Relaxed surfaces of LiNb3O5F6 (C2/c)

Miller indices refer to the conventional cell with roughly a = 11.1 Å, b = 6.0 Å, c = 12.9 Å, beta = 106.8°. A slab's termination, or an adsorbate's site, needn't be the most stable one. Unless it was free, the lattice is the bulk crystal's, which may come from another functional.

A (001) slab (24 F, 4 Li, 12 Nb and 20 O atoms), relaxed in r2SCAN:
60
Lattice="6.3267 0 0 -0.4631 10.6774 0 0 0 27.0226" pbc="T T F"
Li 6.087 5.348 7.829
F 4.416 5.525 8.549
F 1.383 0.205 8.569
F 4.242 1.412 8.603
F 0.456 3.836 8.57
F 0.756 6.686 8.577
F 3.4 9.049 8.581
O -0.059 1.814 10.193
O 2.846 7.093 10.176
Nb 1.22 0.266 10.424
Nb 4.242 1.731 10.442
O 2.27 4.77 10.43
Nb 3.781 8.954 10.405
O 5.204 10.135 10.414
O 2.256 2.155 10.451
Nb 0.823 3.595 10.481
O 4.479 3.593 10.519
Nb 4.133 5.585 10.491
Nb 0.869 7.081 10.494
O 5.178 7.467 10.452
O 1.064 8.906 10.515
O -0.198 5.334 10.695
O 2.73 10.668 10.689
F 1.005 0.508 12.324
F 4.682 1.483 12.297
F 0.535 3.351 12.342
F 1.239 6.819 12.343
F 3.417 8.612 12.269
F 3.948 5.812 12.366
Li -0.06 1.77 13.511
Li 2.872 7.109 13.511
F 5.672 0.189 14.681
F 1.525 2.057 14.725
F 5.201 3.032 14.698
F 4.504 7.399 14.679
F 1.796 8.406 14.656
F 2.326 5.606 14.754
O 3.014 3.549 16.333
O -0.385 8.884 16.328
O 4.68 5.311 16.507
Nb 4.874 7.136 16.529
Nb 1.61 8.632 16.531
O 1.265 10.624 16.503
Nb 4.921 10.623 16.541
O 3.951 1.385 16.572
Nb 1.965 1.809 16.58
Nb 4.987 3.275 16.598
O 0.54 4.083 16.609
Nb 1.963 5.263 16.618
O 0.565 6.75 16.57
O 3.474 9.448 16.592
O -0.061 1.727 16.83
O 2.898 7.125 16.847
F 1.964 2.129 18.42
F 2.343 5.168 18.441
F 4.988 7.532 18.446
F 4.824 3.335 18.454
F 1.328 8.693 18.473
F 5.288 10.382 18.453
Li -0.343 8.87 19.194

A (001) slab (12 F, 2 Li, 6 Nb and 10 O atoms), relaxed in r2SCAN with the first 9 atoms held:
30
Lattice="6.0907 0 0 -3.0454 5.5455 0 0 0 25.8451" pbc="T T F"
O 0.813 2.191 10.501
O -1.523 2.794 10.754
F 5.186 0.629 12.334
F 2.534 3.376 12.312
F -0.087 4.406 12.298
Li 1.523 4.641 13.511
F 3.557 0.361 14.71
F 0.905 3.107 14.689
F 3.132 4.876 14.724
Li 4.575 2.758 7.908
F 5.226 1.207 8.535
F 2.92 2.993 8.569
F -0.506 4.093 8.557
O 1.525 4.616 10.137
O 3.14 0.937 10.43
O -2.232 5.22 10.404
Nb 5.298 0.926 10.504
Nb 2.529 2.894 10.512
Nb -0.5 4.545 10.487
O 1.527 0.932 16.297
O -0.807 1.538 16.528
Nb 3.544 0.842 16.618
Nb 0.795 2.791 16.632
O 2.961 2.795 16.587
O -0.811 4.053 16.613
Nb -2.541 4.755 16.642
O 1.523 4.658 16.817
F 3.224 0.69 18.433
F -2.59 5.164 18.444
F 0.858 2.606 18.467

A (101) slab (36 F, 6 Li, 18 Nb and 30 O atoms), relaxed in r2SCAN with the first 34 atoms held:
90
Lattice="6.0907 0 0 0 19.2284 0 0 0 25.1344" pbc="T T F"
F 5.186 0.418 10.683
F 3.95 10.032 10.683
F 0.905 3.829 10.921
F 2.141 13.443 10.921
Nb 3.554 6.306 11.334
Nb 5.582 15.921 11.334
O 1.523 6.42 11.617
O 1.522 16.034 11.617
O 5.278 5.793 11.806
F 0.087 8.646 11.781
O 3.858 15.407 11.806
F 2.959 18.26 11.781
F 3.557 7.86 12.448
F 5.579 17.475 12.448
Nb 0.8 4.792 12.567
O 2.956 4.792 12.567
Li 4.568 9.599 12.567
O 0.089 14.407 12.567
Nb 2.245 14.407 12.567
Li 4.568 19.214 12.567
F 3.557 1.724 12.686
F 5.579 11.339 12.686
O 5.278 3.791 13.329
O 3.858 13.406 13.329
F 0.087 0.939 13.353
F 2.959 10.553 13.353
O 1.523 3.165 13.518
O 1.522 12.779 13.518
Nb 3.554 3.278 13.8
Nb 5.582 12.892 13.8
F 0.905 5.756 14.214
F 2.141 15.37 14.214
F 5.186 9.167 14.452
F 3.95 18.781 14.452
O 2.532 0.617 6.27
O 0.514 10.231 6.27
F 4.003 8.236 7.375
F 5.133 17.85 7.375
Nb 2.47 0.997 7.912
Nb 0.575 10.611 7.912
F 2.216 2.915 8.195
F 0.83 12.529 8.195
F 4.477 1.291 8.262
F 4.659 10.905 8.262
O 0.713 0.513 8.416
O 2.333 10.127 8.416
O 5.985 9.04 9.021
Nb 3.795 9.093 9.013
O 3.151 18.654 9.021
Nb 5.341 18.707 9.013
Li 1.58 4.36 9.168
F 0.515 5.961 9.155
Li 1.465 13.974 9.168
F 2.531 15.575 9.155
F 3.15 5.162 9.83
O 2.212 8.032 9.773
F 5.986 14.776 9.83
O 0.833 17.646 9.773
O 4.541 7.415 9.981
O 4.595 17.029 9.981
Nb 0.473 7.56 10.252
Nb 2.572 17.175 10.252
Nb 0.473 2.024 14.882
Nb 2.572 11.638 14.882
O 4.541 2.17 15.153
O 4.595 11.784 15.153
F 3.15 4.423 15.305
F 5.986 14.037 15.305
O 2.212 1.552 15.361
O 0.833 11.167 15.361
F 0.515 3.624 15.98
Li 1.58 5.225 15.966
F 2.531 13.238 15.98
Li 1.465 14.839 15.966
Nb 3.795 0.492 16.121
O 5.985 0.544 16.114
Nb 5.341 10.106 16.121
O 3.151 10.159 16.114
O 0.713 9.071 16.718
O 2.333 18.686 16.718
F 2.216 6.669 16.94
F 4.477 8.294 16.872
F 0.83 16.284 16.94
F 4.659 17.908 16.872
Nb 2.47 8.588 17.223
Nb 0.575 18.202 17.223
F 4.003 1.348 17.76
F 5.133 10.963 17.76
O 2.532 8.968 18.864
O 0.514 18.582 18.864
